Relaxed point defects in Bi12RuO20 (R3)

Each is one defect in a periodic cell, named by the atoms that it adds and removes. Nearby atoms may have rearranged, and its site needn't be the most stable one. Unless it was free, the lattice is the bulk crystal's, which may come from another functional.

One Bi vacancy (Bi23O40Ru2, net moment 1 μB), relaxed in r2SCAN:
65
Lattice="-7.2328 -4.1758 5.9684 0 8.3517 5.9684 -7.2328 4.1758 -5.9684" pbc="T T T"
Ru -7.235 4.179 -5.579
O -7.237 4.13 -3.386
Bi -6.056 2.233 -2.938
Bi -9.442 4.126 -2.895
Bi -6.114 6.195 -2.708
O -5.653 2.376 -0.827
O -9.301 3.818 -0.77
O -9.77 0.549 -0.677
O -6.631 5.827 -0.698
O -9.149 8.2 -0.66
O -2.733 3.747 -0.632
Bi -4.79 4 0.149
Bi -8.542 2.208 0.326
Bi -8.35 5.878 0.461
O -7.023 10.773 0.505
O -1.641 0.676 0.592
O -13.05 1.058 0.58
O -4.508 -0.403 0.768
O -4.616 8.916 0.798
O -7.299 4.172 1.472
O -10.238 2.296 1.56
O -4.383 2.496 1.724
O -7.236 7.33 1.75
Bi -5.755 0.931 2.143
Bi -5.159 7.008 2.055
O -9.019 -0.05 2.361
O -2.618 4.743 2.389
O -10.037 7.951 2.372
Bi -1.31 6.381 3.207
Bi -12.073 8.302 3.244
Bi -8.294 -1.934 3.25
O -1.871 1.967 3.448
O -7.973 9.878 3.448
O -11.827 0.573 3.516
Bi -9.934 1.586 3.548
Ru -7.29 4.229 3.479
O -8.872 4.955 3.521
O -6.945 2.444 3.591
O -5.81 5.333 3.608
Bi -8.429 7.819 3.712
O -5.36 8.269 3.711
O -4.561 0.526 3.817
Bi -3.429 3.36 3.763
O -11.725 3.311 4.173
O -11.511 6.729 4.717
O -2.896 6.72 4.736
O -7.162 -0.859 4.752
Bi -12.779 5.02 4.918
Bi -3.625 8.721 5.024
Bi -5.052 -1.083 5.304
O -7.255 4.245 5.634
Bi -9.486 4.165 6.133
Bi -6.155 6.163 6.099
Bi -6.032 2.251 6.223
O -8.053 1.692 6.618
O -4.604 4.846 6.643
O -9.087 6.184 6.594
Bi -8.369 -0.43 6.697
Bi -2.547 5.44 6.666
Bi -10.632 7.642 6.735
O -5.672 0.125 6.818
O -9.483 3.802 8.244
O -6.473 6.29 8.23
O -5.985 2.676 8.302
O -7.256 4.222 10.476
